Relaxed structures: P63/mmc Zr(0001) on P4/nmm TmOI(001)

5 cells of Zr(0001) on 3 of TmOI(001), with [1-100] along [110]; the film is strained by +1.0% and −2.8% in the plane and +0.5% along its normal. The learned potential PET-MAD placed the film on the substrate, for up to three pairs of terminations. DFT then relaxed up to 6 Å on each side of the interface, with the rest of the substrate held and the rest of the film rigid, and the same atoms of each slab alone.

The interface (I12O12Tm12Zr25), relaxed in r2SCAN+rVV10:
61
Lattice="3.8527 3.8527 0 -7.7054 3.8527 0 0 0 43.2" pbc="T T F"
I -5.78 3.851 7.536
I -1.927 3.851 7.536
I 1.925 3.851 7.536
Tm 0.001 1.924 9.456
Tm -3.852 5.777 9.456
Tm 0.001 5.777 9.456
O -1.926 1.925 10.571
O -3.851 3.851 10.571
O 0.001 3.851 10.571
O -5.778 5.777 10.571
O -1.926 5.777 10.571
O -3.851 7.704 10.571
Tm -5.779 3.853 11.683
Tm -1.926 3.853 11.683
Tm 1.926 3.853 11.683
I -3.853 1.926 13.575
I 0 1.926 13.575
I -3.853 5.779 13.575
I -5.779 3.853 16.813
I -1.926 3.853 16.813
I 1.926 3.853 16.813
Tm -3.843 1.935 18.694
Tm 0.006 1.927 18.691
Tm -3.847 5.77 18.692
O 0.008 3.863 19.738
O -1.919 5.78 19.747
O -3.845 7.694 19.737
O -1.916 1.931 19.757
O -3.846 3.854 19.774
O -5.777 5.774 19.752
Tm -5.783 3.846 20.811
Tm -1.909 3.863 20.814
Tm 1.934 3.85 20.794
I 0.009 1.925 22.581
I -3.837 5.813 22.695
I -0.002 5.751 22.672
Zr -1.597 1.627 25.214
Zr -3.896 3.825 25.151
Zr 1.496 2.247 25.288
Zr -0.789 4.64 25.45
Zr -3.058 6.924 25.55
Zr 0.121 1.019 27.843
Zr -2.175 3.246 27.799
Zr 1.016 3.991 27.802
Zr -4.48 5.495 27.817
Zr -1.292 6.327 27.915
Zr -1.556 1.542 30.474
Zr 1.526 2.312 30.474
Zr -3.868 3.854 30.474
Zr -0.785 4.624 30.474
Zr -3.097 6.936 30.474
Zr 0.193 0.983 33.089
Zr -2.118 3.294 33.089
Zr 0.964 4.065 33.089
Zr -4.43 5.606 33.089
Zr -1.348 6.376 33.089
Zr -1.561 1.562 35.524
Zr 1.521 2.333 35.524
Zr -3.872 3.874 35.524
Zr -0.79 4.644 35.524
Zr -3.102 6.956 35.524

The strained slab of P63/mmc Zr(0001) alone (Zr25), relaxed in r2SCAN+rVV10:
25
Lattice="3.8527 3.8527 0 -7.7054 3.8527 0 0 0 24" pbc="T T F"
Zr -1.43 1.519 6.92
Zr 1.653 2.289 6.92
Zr -3.741 3.83 6.92
Zr -0.658 4.599 6.923
Zr -2.973 6.913 6.921
Zr 0.288 0.929 9.351
Zr -2.025 3.239 9.352
Zr 1.06 4.009 9.352
Zr -4.335 5.551 9.352
Zr -1.253 6.322 9.35
Zr -1.434 1.523 12.003
Zr 1.648 2.293 12.003
Zr -3.746 3.834 12.003
Zr -0.664 4.605 12.003
Zr -2.975 6.917 12.003
Zr 0.315 0.963 14.617
Zr -1.997 3.275 14.617
Zr 1.085 4.045 14.617
Zr -4.308 5.587 14.617
Zr -1.226 6.357 14.617
Zr -1.439 1.543 17.053
Zr 1.643 2.313 17.053
Zr -3.751 3.854 17.053
Zr -0.669 4.625 17.053
Zr -2.98 6.937 17.053
